Relaxed structures: amorphous SiO2/HfO2 with an oxide layer of 75% Lu and 25% Ta

Each slab has the added oxide between SiO2 below and HfO2 above. Learned potentials melted, quenched and relaxed it. DFT then relaxed only its middle, for up to 12 steps.

A slab (Hf24Lu6O110Si24Ta2), relaxed in r2SCAN:
166
Lattice="10.5 0 0 0 10.5 0 0 0 29" pbc="T T F"
O 7.79 6.24 5.213
O 10.41 6.859 5.204
O 4.939 6.402 5.265
O 6.233 4.165 5.439
O 9.533 4.225 5.544
O 2.525 7.428 5.588
O 0.733 9.463 5.575
O 2.498 0.951 5.754
O 7.831 2.153 5.835
Si 6.339 5.727 5.769
Si 9.263 5.832 5.796
O 10.414 1.648 5.86
Si 0.988 7.881 5.924
O 5.089 1.95 5.997
Si 1.001 0.464 6.202
Si 6.422 2.822 6.306
Si 9.294 2.764 6.269
Si 3.802 6.824 6.38
Si 3.625 1.691 6.665
O 2.949 3.075 7.152
O 4.55 7.909 7.346
O 3.467 5.588 7.414
O 6.349 5.993 7.375
O 9.305 6.053 7.42
O 0.857 7.606 7.526
O 0.977 0.293 7.807
O 1.061 4.887 7.763
O 3.947 0.714 7.899
O 9.174 3.035 7.893
O 6.599 3.22 7.893
O 7.126 8.416 7.85
Si 2.572 4.368 8.026
Si 5.906 7.375 8.081
Si 0.24 6.236 8.156
O 9.079 9.995 8.539
O 6.504 0.295 8.643
Si 7.905 3.385 8.87
Si 7.565 9.588 8.869
Si 4.984 0.538 9.145
Si 0.098 10.339 9.089
O 2.964 4.373 9.614
O 8.081 4.829 9.572
O 10.348 6.163 9.709
O 5.526 7.224 9.689
O 0.85 9.09 9.783
O 2.408 6.983 9.944
O 4.637 9.664 9.938
O 7.724 2.309 10.058
O 5.083 1.802 10.152
O 0.038 0.97 10.253
O 7.216 9.064 10.391
Si 3.158 5.707 10.47
Si 9.077 5.6 10.597
Si 5.653 8.597 10.637
Si 1.59 8.143 10.85
Si 6.445 2.088 11.077
O 8.372 6.785 11.406
O 9.66 4.57 11.726
O 2.702 8.868 11.724
O 0.566 7.468 11.834
Si 0.025 0.85 11.88
O 6.262 3.474 11.877
O 3.801 5.616 11.857
O 6.727 0.85 12.046
O 5.212 8.428 12.179
O 9.709 10.002 12.346
O 1.506 0.965 12.466
O 9.523 1.939 12.552
Hf 9.339 8.014 12.663
Si 3.806 8.977 12.898
Lu 4.723 4.128 13.029
O 3.894 0.053 13.232
O 3.379 2.651 13.282
Ta 9.186 3.717 13.361
Si 2.764 1.2 13.524
Lu 7.965 0.427 13.616
O 8.068 5.168 14.104
O 7.951 8.783 14.088
O 3.488 8.127 14.231
O 7.822 2.602 14.278
O 10.165 7.415 14.29
O 0.054 3.711 14.523
O 5.421 5.353 14.65
O 2.208 1.058 15.024
Si 6.93 5.207 15.248
O 9.434 1.067 15.645
O 6.763 0.695 15.801
Lu 4.619 7.166 15.772
Lu 1.18 7.48 15.847
Hf 8.682 7.932 15.818
Lu 0.812 2.191 15.99
Ta 7.939 2.114 16.185
O 2.813 6.093 16.215
O 7 6.548 16.192
O 7.007 3.963 16.323
O 10.265 8.979 16.391
O 9.807 6.301 16.468
O 9.445 3.017 17.246
O 7.873 9.075 17.283
O 4.75 9.025 17.388
O 1.463 3.704 17.597
O 2.05 8.707 17.561
O 1.289 0.919 17.728
O 4.833 6.427 17.74
Hf 10.17 4.923 17.801
Hf 6.348 10.232 17.77
O 4.646 3.97 17.922
O 4.81 1.108 18.009
Lu 9.774 10.241 18.029
O 7.644 1.415 18.122
Hf 3.029 5.301 18.117
Hf 3.082 10.408 18.1
Hf 6.383 5.154 18.288
O 1.067 6.234 18.416
O 8.342 4.866 18.572
Hf 1.243 2.42 19.358
Hf 4.566 2.604 19.377
Hf 8.521 2.854 19.368
Hf 4.963 7.8 19.365
Hf 1.516 7.926 19.381
O 9.963 1.438 19.529
O 2.942 1.344 19.614
O 3.219 6.677 19.61
O 6.253 9.457 19.635
O 6.495 3.53 19.7
O 6.363 6.459 19.714
O 10.391 9.079 19.655
O 2.964 3.888 19.796
O 10.287 3.964 19.777
O 3.155 9.255 19.781
O 1.341 2.767 21.465
O 4.839 2.766 21.465
O 8.34 2.766 21.466
O 1.338 8.016 21.466
O 4.841 8.017 21.468
O 8.34 8.017 21.468
O 1.341 0.042 21.661
O 4.843 0.041 21.661
O 8.34 0.04 21.666
O 1.344 5.292 21.658
O 4.84 5.291 21.662
O 8.341 5.29 21.665
Hf 6.59 4.178 21.95
Hf 10.092 4.178 21.949
Hf 3.091 4.177 21.95
Hf 3.091 9.428 21.95
Hf 6.59 9.427 21.955
Hf 10.091 9.427 21.953
Hf 1.342 1.514 23.048
Hf 4.842 1.512 23.049
Hf 8.341 1.513 23.05
Hf 1.343 6.762 23.048
Hf 4.84 6.762 23.051
Hf 8.342 6.762 23.051
O 3.091 2.805 23.421
O 6.587 2.804 23.421
O 10.092 2.804 23.419
O 3.087 8.056 23.42
O 6.59 8.055 23.426
O 10.091 8.052 23.423
O 3.092 0.365 23.475
O 6.59 0.365 23.48
O 10.092 0.365 23.475
O 3.092 5.615 23.477
O 6.589 5.616 23.475
O 10.094 5.612 23.474

A slab (Hf24Lu6O110Si24Ta2), relaxed in r2SCAN:
166
Lattice="10.5 0 0 0 10.5 0 0 0 29" pbc="T T F"
O 8.519 3.264 5.228
O 7.074 5.351 5.157
O 4.987 6.878 5.317
O 9.658 9.838 5.348
O 0.181 1.954 5.496
O 0.359 4.674 5.508
O 10.15 7.222 5.519
O 5.812 2.971 5.595
O 3.707 4.437 5.631
O 2.232 6.563 5.587
O 7.643 7.976 5.597
Si 7.146 3.866 5.825
Si 6.57 6.749 5.807
Si 9.993 3.36 5.919
Si 3.713 6.039 5.979
Si 9.18 8.419 6.024
Si 0.029 0.477 6.148
Si 0.732 6.16 6.088
O 3.584 1.677 6.24
Si 4.358 3.107 6.329
O 1.559 10.446 6.356
Si 2.772 0.63 7.198
O 7.267 3.893 7.45
O 6.54 6.491 7.396
O 9.819 3.483 7.531
O 9.779 0.637 7.592
O 3.912 6.239 7.583
O 9.44 8.628 7.643
O 0.684 6.24 7.718
O 3.672 9.899 7.8
O 4.418 3.445 7.899
O 2.139 1.494 8.427
Si 8.556 4.02 8.405
Si 5.299 6.483 8.407
O 8.817 5.601 8.728
Si 9.726 9.904 8.669
Si 10.369 6.222 9.126
O 5.123 7.932 9.06
Si 4.267 9.289 9.216
Si 4.542 3.828 9.435
O 0.607 10.078 9.433
O 5.244 5.311 9.545
O 8.189 3.042 9.643
O 8.485 10.037 9.714
O 0.449 7.651 9.771
O 5.519 10.218 9.831
Si 2.048 2.273 9.887
O 2.986 3.646 9.912
O 2.925 8.951 10.116
O 0.493 2.3 10.236
O 5.538 2.814 10.212
Si 1.304 8.911 10.403
O 0.203 5.305 10.451
Si 6.997 10.103 10.546
Si 7.061 2.701 10.78
O 7.332 1.09 11.201
O 2.719 1.52 11.229
Lu 10.133 0.781 11.364
O 7.057 8.794 11.479
O 9.04 6.945 11.653
O 0.817 9.543 11.784
Si 10.305 5.961 11.896
O 7.322 3.631 12.011
O 1.075 6.82 12.495
Si 7.947 7.84 12.536
Si 2.313 1.81 12.779
O 0.654 1.754 12.931
O 9.976 4.804 13.014
O 7.133 6.681 13.321
O 2.437 3.389 13.38
O 8.691 8.904 13.479
Lu 7.745 4.639 13.731
O 2.996 0.871 13.849
Si 1.226 7.155 14.077
Hf 0.44 3.438 14.29
O 5.907 3.695 14.444
Lu 3.964 4.591 14.38
O 9.015 2.759 14.51
O 2.406 6.138 14.638
O 2.011 8.538 14.606
O 10.388 6.999 14.915
O 5.446 0.883 15.336
O 4.795 6.444 15.422
Lu 2.057 0.126 15.524
Lu 9.046 8.491 15.512
O 0.581 1.809 15.568
O 7.893 0.018 15.803
O 7.387 5.523 15.919
O 6.832 8.152 15.861
Ta 9.21 1.409 15.975
O 0.812 4.325 16.047
Hf 3.093 7.59 16.049
O 10.479 10.012 16.023
Hf 5.857 2.611 16.125
Si 6.264 6.661 16.071
O 4.311 9.16 16.221
O 4.094 3.755 16.296
Ta 6.042 9.955 16.53
O 7.898 2.736 16.754
O 1.942 8.527 17.483
O 2.665 6.151 17.61
O 2.076 0.716 17.698
O 5.92 1.02 17.706
O 5.836 6.377 17.707
O 9.557 0.973 17.847
Hf 0.972 4.739 17.927
O 9.37 8.467 17.925
Lu 7.705 4.787 18.015
O 9.654 5.633 18.003
Hf 4.221 4.838 18.084
Hf 0.426 9.851 18.13
O 5.768 3.587 18.239
O 6.388 9.067 18.264
O 2.793 3.7 18.752
O 0.42 3.135 18.94
Hf 2.339 1.82 19.308
Hf 6.153 1.926 19.446
Hf 9.63 7.155 19.368
Hf 2.423 7.527 19.38
Hf 5.791 7.627 19.429
Hf 9.363 2.032 19.527
O 7.876 3.317 19.564
O 4.061 8.553 19.575
O 0.711 8.56 19.732
O 0.898 6.004 19.802
O 4.277 5.979 19.83
O 7.696 6.411 19.754
O 0.653 0.719 19.915
O 4.219 1.247 19.875
O 7.719 0.755 19.956
O 2.473 2.002 21.549
O 5.978 1.998 21.548
O 5.977 7.249 21.546
O 9.478 7.25 21.546
O 9.475 2.001 21.552
O 2.472 7.252 21.55
O 2.476 4.723 21.745
O 5.976 4.721 21.738
O 9.476 4.721 21.747
O 2.475 9.974 21.747
O 5.977 9.97 21.741
O 9.475 9.973 21.742
Hf 0.724 0.588 22.034
Hf 4.226 0.586 22.031
Hf 7.726 0.588 22.032
Hf 0.726 5.838 22.034
Hf 4.226 5.837 22.03
Hf 7.726 5.836 22.028
Hf 2.476 3.25 23.134
Hf 5.976 3.251 23.131
Hf 9.475 3.25 23.138
Hf 2.474 8.501 23.135
Hf 5.976 8.499 23.131
Hf 9.475 8.499 23.132
O 0.725 1.956 23.509
O 4.225 1.954 23.503
O 7.726 1.955 23.508
O 0.723 7.205 23.508
O 4.228 7.203 23.504
O 7.727 7.205 23.501
O 0.726 4.398 23.561
O 4.227 4.396 23.557
O 7.722 4.398 23.558
O 0.723 9.648 23.559
O 4.226 9.645 23.558
O 7.724 9.647 23.559

A slab (Hf24Lu6O110Si24Ta2), relaxed in r2SCAN:
166
Lattice="10.5 0 0 0 10.5 0 0 0 29" pbc="T T F"
O 1.726 0.815 5.178
O 8.563 4.352 5.232
O 8.873 7.211 5.311
O 9.904 9.843 5.299
O 4.494 1.259 5.377
O 7.326 1.817 5.502
O 9.898 2.016 5.536
O 2.766 3.223 5.559
Si 0.227 0.651 5.84
O 5.592 3.574 5.783
O 6.58 5.995 5.841
Si 2.967 1.622 5.87
Si 8.563 2.838 5.918
Si 8.208 5.837 5.888
Si 5.797 2.002 6.045
O 1.761 5.754 6.064
Si 9.53 8.482 6.127
Si 2.728 4.519 6.513
Si 5.654 4.928 6.649
O 0.451 7.987 6.681
O 4.114 5.325 6.774
Si 1.43 6.865 7.215
O 8.553 8.902 7.34
O 0.432 0.506 7.456
O 2.876 1.287 7.465
O 8.455 3.114 7.531
O 8.64 5.703 7.459
O 5.712 1.647 7.616
O 2.737 7.598 7.845
O 2.188 3.916 7.928
O 6.353 4.644 8.095
Si 7.969 4.474 8.305
Si 1.719 0.686 8.44
O 0.811 6.047 8.467
Si 8.082 9.222 8.838
O 6.681 10.021 8.758
O 2.454 9.872 8.995
Si 5.912 0.904 9.057
Si 1.633 4.831 9.149
Si 2.596 8.301 9.324
O 7.855 7.846 9.631
O 9.15 10.169 9.622
O 1.323 1.534 9.777
O 8.38 4.483 9.86
O 4.649 0.416 9.996
O 6.748 1.892 10.048
O 0.492 4.128 10.04
O 2.856 5.281 10.081
O 3.887 7.682 10.165
O 1.334 8.022 10.251
Si 9.714 4.829 10.723
O 9.77 6.453 10.848
Si 3.522 6.377 11.082
Si 8.436 7.377 11.052
Si 9.326 10.272 11.221
Si 1.402 1.231 11.375
Si 4.356 0.288 11.604
O 0.427 10.388 11.623
Si 6.973 1.779 11.672
O 9.128 8.726 11.749
O 2.93 1.058 11.837
O 8.344 0.862 11.853
O 4.626 5.607 11.987
O 7.377 6.739 11.996
O 9.721 4.323 12.239
O 5.683 0.943 12.293
O 2.511 6.8 12.326
Lu 0.843 8.093 12.253
O 0.638 2.216 12.362
O 7.08 3.152 12.439
O 4.07 9.369 12.377
O 1.949 4.325 12.949
Si 0.497 3.671 13.047
Lu 6.494 5.091 12.951
O 10.056 7.014 13.75
Hf 3.267 5.511 13.86
O 7.825 9.439 13.949
Si 3.689 9.001 13.954
O 2.022 9.13 14.102
O 4.039 7.449 14.403
O 10.487 3.806 14.571
O 5.027 4.94 14.591
O 7.354 6.351 14.602
Ta 8.507 7.878 14.587
O 4.574 9.916 14.908
O 10.354 0.803 15.182
Lu 6.533 10.319 15.45
O 2.257 5.25 15.607
Lu 0.109 5.801 15.631
Lu 5.524 6.624 15.834
Hf 0.915 9.918 15.752
O 9.927 8.351 15.88
Lu 9.508 2.588 16.013
O 7.105 8.327 16.124
O 2.544 0.774 16.194
O 7.75 1.319 16.309
O 8.909 4.866 16.511
O 3.996 6.327 17.435
O 0.869 2.81 17.585
O 0.928 6.124 17.641
Hf 2.606 4.979 17.719
O 3.461 3.082 17.783
O 6.464 6.389 17.832
O 6.181 10.095 17.823
O 1.015 10.285 17.782
Ta 2.3 1.467 17.856
O 6.383 3.129 18.004
O 8.84 2.888 18.056
Hf 7.541 8.284 18.103
Hf 7.829 4.764 18.229
Hf 7.628 1.243 18.359
O 8.764 9.828 18.369
O 8.874 6.919 18.51
O 3.789 0.982 19.049
Hf 4.99 6.51 19.336
Hf 4.978 3.108 19.359
Hf 0.041 6.391 19.42
O 3.97 8.268 19.369
Hf 10.328 3.011 19.455
O 3.855 4.858 19.493
Hf 4.98 9.918 19.467
Hf 10.428 10.135 19.458
O 9.214 4.733 19.681
O 1.239 1.333 19.802
O 9.174 1.281 19.798
O 1.245 4.674 19.802
O 6.27 1.286 19.912
O 6.37 4.793 19.913
O 0.739 8.275 19.879
O 6.501 8.281 19.854
O 5.232 3.017 21.545
O 10.483 3.016 21.539
O 5.23 6.519 21.545
O 10.481 6.518 21.54
O 5.229 10.017 21.546
O 10.48 10.016 21.54
O 2.511 3.017 21.738
O 7.76 3.018 21.742
O 2.509 6.517 21.739
O 7.758 6.52 21.743
O 2.508 10.018 21.739
O 7.757 10.018 21.743
Hf 1.397 1.268 22.023
Hf 6.646 1.268 22.031
Hf 1.398 4.766 22.024
Hf 6.648 4.768 22.029
Hf 1.396 8.267 22.024
Hf 6.644 8.269 22.032
Hf 3.983 3.016 23.129
Hf 9.235 3.017 23.127
Hf 3.981 6.516 23.129
Hf 9.234 6.518 23.127
Hf 3.98 10.017 23.13
Hf 9.233 10.017 23.127
O 0.028 1.268 23.494
O 5.277 1.267 23.502
O 0.029 4.765 23.494
O 5.278 4.767 23.499
O 0.029 8.268 23.497
O 5.276 8.267 23.504
O 2.836 1.268 23.552
O 8.088 1.268 23.555
O 2.837 4.767 23.553
O 8.09 4.77 23.554
O 2.836 8.267 23.551
O 8.089 8.269 23.556

A slab (Hf24Lu6O110Si24Ta2), relaxed in r2SCAN:
166
Lattice="10.5 0 0 0 10.5 0 0 0 29" pbc="T T F"
O 9.453 1.031 5.125
O 2.692 1.472 5.137
O 0.976 9.902 5.117
O 9.105 8.671 5.323
O 3.424 9.337 5.31
O 3.265 4.152 5.359
O 4.354 6.725 5.383
O 8.498 3.562 5.506
Si 9.963 10.041 5.636
Si 2.359 10.477 5.732
O 0.69 3.065 5.755
O 5.934 4.643 5.795
Si 9.647 2.476 5.92
Si 2.338 2.895 5.887
O 8.193 6.123 5.85
Si 4.397 5.188 5.998
Si 4.208 8.184 6.13
Si 7.524 4.675 6.235
O 5.645 8.907 6.408
Si 8.807 7.499 6.456
O 10.143 7.243 7.32
O 9.979 10.101 7.258
O 2.252 0.192 7.364
O 2.799 2.696 7.444
O 9.347 2.107 7.483
O 3.351 7.867 7.483
O 7.481 0.161 7.61
O 3.961 5.355 7.566
O 7.769 8.031 7.563
Si 6.704 9.219 7.593
O 7.533 4.379 7.821
Si 9.003 0.622 8.04
Si 2.952 1.328 8.308
Si 3.072 6.487 8.318
O 1.5 6.109 8.452
O 4.458 0.77 8.572
Si 0.268 7.017 8.773
O 5.824 9.074 8.954
Si 7.609 4.559 9.419
O 1.01 8.342 9.353
O 9.065 0.678 9.614
Si 4.78 10.094 9.642
O 2.403 1.721 9.789
O 7.507 6.099 9.947
O 9.946 6.176 9.888
O 3.327 6.944 9.871
O 3.316 9.513 10.057
Si 2.389 8.233 10.243
O 7.775 3.365 10.335
Si 9.843 1.008 10.978
O 0.252 2.331 11.04
Si 8.76 6.573 10.968
O 0.346 10.232 11.109
O 5.432 10.492 11.055
Si 1.881 2.224 11.28
O 9.29 8.113 11.29
O 2.467 3.691 11.738
O 1.697 8.204 11.739
Si 0.121 8.837 11.855
O 8.851 0.848 12.209
O 8.461 5.969 12.397
O 4.648 8.268 12.423
O 2.175 1.183 12.465
Si 5.391 9.743 12.485
O 3.889 5.721 12.826
O 6.916 9.642 13.016
Si 3.131 4.264 13.13
Si 7.777 0.533 13.332
O 6.737 1.728 13.394
O 4.444 0.083 13.495
O 0.179 9.082 13.453
Lu 2.367 9.891 13.463
O 4.289 3.251 13.633
Si 4.26 7.109 13.557
Lu 7.457 6.093 14.21
O 2.937 7.71 14.329
O 2.121 4.466 14.381
Hf 5.183 1.792 14.589
O 5.492 7.05 14.608
O 8.493 0.268 14.761
O 7.892 7.927 15.192
Lu 9.695 8.949 15.304
O 8.735 5.188 15.475
O 2.295 9.823 15.634
O 5.433 0.038 15.879
O 6.529 2.55 15.943
O 0.513 7.231 16.154
Ta 2.364 7.904 16.222
Hf 6.342 8.77 16.216
O 3.928 2.222 16.309
Lu 2.85 4.103 16.296
O 4.981 4.654 16.293
Lu 8.462 1.324 16.668
Hf 10.026 5.318 16.844
O 2.99 6.217 16.802
O 10.2 10.346 16.77
O 4.28 8.343 16.87
O 9.906 3.151 17.005
Lu 3.72 0.142 17.15
Ta 5.558 3.114 17.547
O 7.544 9.758 17.486
Hf 4.937 6.172 17.701
O 6.495 7.483 17.808
O 1.277 4.583 18.08
O 1.914 8.695 18.075
O 7.152 2.12 18.196
O 1.78 1.291 18.332
O 6.415 4.737 18.33
O 9.05 5.762 18.409
O 3.921 4.335 18.497
Hf 0.303 9.957 18.587
O 4.564 1.859 18.723
Hf 0.297 2.821 18.759
O 9.617 1.082 18.996
O 9.502 8.655 19.199
Hf 7.58 8.575 19.308
O 3.983 6.737 19.449
O 3.955 10.004 19.371
Hf 2.554 5.09 19.729
Hf 7.836 4.975 19.798
Hf 3.063 1.274 19.902
O 9.299 3.412 19.924
Hf 2.891 8.375 19.889
Hf 7.91 1.655 19.951
O 1.831 3.177 20.282
O 1.581 6.772 20.33
O 7.066 6.787 20.322
O 7.04 10.293 20.276
O 1.582 10.172 20.358
O 6.779 3.267 20.457
O 2.837 1.501 21.994
O 8.088 1.501 21.996
O 2.837 4.995 21.992
O 8.086 4.997 21.997
O 2.836 8.5 21.99
O 8.085 8.499 21.995
O 0.309 1.504 22.19
O 5.559 1.496 22.184
O 0.307 4.999 22.188
O 5.559 4.993 22.189
O 0.308 8.5 22.19
O 5.558 8.495 22.186
Hf 6.677 3.245 22.477
Hf 1.427 3.252 22.478
Hf 1.422 6.749 22.474
Hf 6.673 6.745 22.478
Hf 6.674 10.247 22.477
Hf 1.424 10.251 22.476
Hf 4.091 1.495 23.578
Hf 9.34 1.5 23.581
Hf 4.088 4.993 23.578
Hf 9.339 4.998 23.581
Hf 4.086 8.494 23.575
Hf 9.336 8.498 23.58
O 2.792 6.75 23.945
O 2.793 10.246 23.949
O 2.796 3.249 23.953
O 5.238 3.242 24.003
O 8.045 3.249 23.954
O 10.488 3.252 24.007
O 5.233 6.743 24.001
O 10.484 6.748 24.003
O 8.041 6.752 23.952
O 5.235 10.245 23.999
O 8.043 10.249 23.952
O 10.485 10.251 24.002

A slab (Hf24Lu6O110Si24Ta2), relaxed in r2SCAN:
166
Lattice="10.5 0 0 0 10.5 0 0 0 29" pbc="T T F"
O 9.097 1.572 5.103
O 8.231 4.339 5.192
O 7.171 6.848 5.194
O 8.261 9.441 5.249
O 0.413 10.182 5.493
Si 9.341 0.075 5.754
O 3.192 10.084 5.844
Si 8.939 3.014 5.895
O 5.529 4.785 5.864
Si 7.1 5.345 5.874
Si 7.196 8.347 5.881
O 5.653 8.899 5.899
O 5.599 0.946 6.078
O 2.897 3.779 6.317
O 10.487 3.394 6.406
Si 4.717 10.113 6.464
Si 1.708 10.411 6.476
O 1.726 1.472 6.915
O 7.702 2.66 6.919
Si 4.393 4.19 6.922
Si 1.526 3.075 6.98
Si 6.295 1.896 7.216
O 9.164 0.213 7.372
O 7.541 5.536 7.433
O 7.702 8.119 7.411
O 5.116 2.912 7.618
O 1.435 9.415 7.733
O 4.487 10.1 8.073
O 4.138 5.215 8.155
O 6.744 0.899 8.407
Si 7.386 6.855 8.377
O 1.603 3.578 8.513
Si 8.28 0.438 8.693
O 5.848 6.997 8.876
Si 1.475 8.621 9.128
O 1.63 6.998 9.153
Si 4.866 5.847 9.418
O 9.002 1.629 9.511
O 8.55 7.013 9.482
O 8.167 9.643 9.665
Si 4.099 10.066 9.665
O 0.084 8.885 9.9
O 2.824 9.091 9.875
Si 1.133 3.69 10.043
O 3.497 0.997 10.128
O 5.678 4.649 10.129
O 10.042 3.865 10.239
Si 9.072 8.407 10.19
O 3.891 6.515 10.475
Si 2.27 6.468 10.573
O 1.92 4.89 10.75
O 1.441 2.332 10.841
Si 9.123 2.633 10.761
O 5.244 9.686 10.75
O 7.675 3.383 11.104
Si 2.607 1.406 11.415
Si 6.589 4.53 11.426
O 8.892 8.071 11.757
O 7.189 5.938 11.858
O 1.843 7.228 11.892
O 9.357 1.917 12.166
O 1.87 0.266 12.323
O 3.615 2.242 12.347
Si 5.624 9.683 12.352
O 5.792 3.737 12.638
Si 7.72 7.31 12.593
O 6.478 8.318 12.637
O 6.456 0.508 12.881
Lu 7.613 2.316 13.226
Si 4.351 3.256 13.313
O 4.41 9.692 13.422
O 3.472 4.544 13.707
Lu 1.992 6.203 13.685
O 0.131 5.461 13.831
O 8.346 6.85 14.001
Ta 1.465 10.127 14.08
O 8.27 4.187 14.232
Si 9.189 5.531 14.505
O 4.763 2.551 14.731
O 1.87 8.348 14.655
O 10.16 10.355 14.756
Lu 5.375 0.253 14.993
O 2.456 0.539 15.189
O 7.437 1.769 15.342
O 7.29 9.781 15.571
O 2.91 6.152 15.746
Ta 8.714 0.368 15.942
Lu 4.025 4.333 15.923
O 9.329 5.501 16.136
Lu 8.01 3.733 16.385
O 5.788 5.2 16.434
Hf 2.986 7.974 16.399
O 4.57 9.213 16.395
O 9.647 2.087 16.497
O 9.071 10.389 17.786
O 1.592 7.86 17.898
O 4.11 3.799 18.042
O 1.401 3.853 18.049
O 4.091 7.29 18.035
Lu 10.453 5.699 18.139
O 6.522 0.506 18.177
O 4.043 0.615 18.199
O 9.299 3.926 18.175
O 9.444 7.589 18.199
O 1.169 0.439 18.26
Hf 0.112 2.284 18.292
O 6.712 3.704 18.255
O 6.583 7.478 18.291
Hf 5.486 5.706 18.395
Hf 5.31 9.228 18.366
Hf 0.052 9.186 18.643
Hf 5.27 2.162 18.727
Hf 7.908 0.368 19.708
Hf 2.67 0.485 19.692
O 9.136 2.004 19.702
Hf 2.674 3.968 19.664
Hf 2.761 7.364 19.709
Hf 8.041 7.441 19.712
Hf 8.054 3.919 19.78
O 3.924 5.634 19.845
O 3.851 9.162 19.769
O 9.099 5.698 19.887
O 1.39 5.768 20.015
O 1.345 2.237 20.126
O 3.851 2.251 20.112
O 6.627 5.594 20.123
O 6.58 9.238 20.14
O 9.152 9.253 20.099
O 6.62 2.118 20.247
O 1.374 9.128 20.197
O 2.503 0.429 21.829
O 7.755 0.437 21.835
O 2.506 3.933 21.83
O 7.756 3.927 21.835
O 2.505 7.431 21.834
O 7.755 7.431 21.834
O 5.228 0.432 22.025
O 10.476 0.431 22.024
O 5.228 3.93 22.028
O 10.478 3.933 22.026
O 5.229 7.431 22.029
O 10.476 7.432 22.028
Hf 1.092 2.182 22.311
Hf 6.345 2.181 22.321
Hf 1.093 5.682 22.316
Hf 6.342 5.68 22.318
Hf 1.093 9.182 22.314
Hf 6.342 9.183 22.316
Hf 3.756 0.43 23.414
Hf 9.008 0.431 23.419
Hf 3.756 3.929 23.417
Hf 9.008 3.93 23.419
Hf 3.757 7.43 23.418
Hf 9.007 7.431 23.418
O 2.462 2.182 23.784
O 4.903 2.179 23.843
O 7.713 2.184 23.798
O 10.156 2.18 23.84
O 2.462 5.682 23.791
O 4.903 5.68 23.843
O 7.713 5.683 23.791
O 10.154 5.681 23.842
O 2.462 9.185 23.789
O 4.903 9.181 23.84
O 7.712 9.185 23.789
O 10.154 9.181 23.842
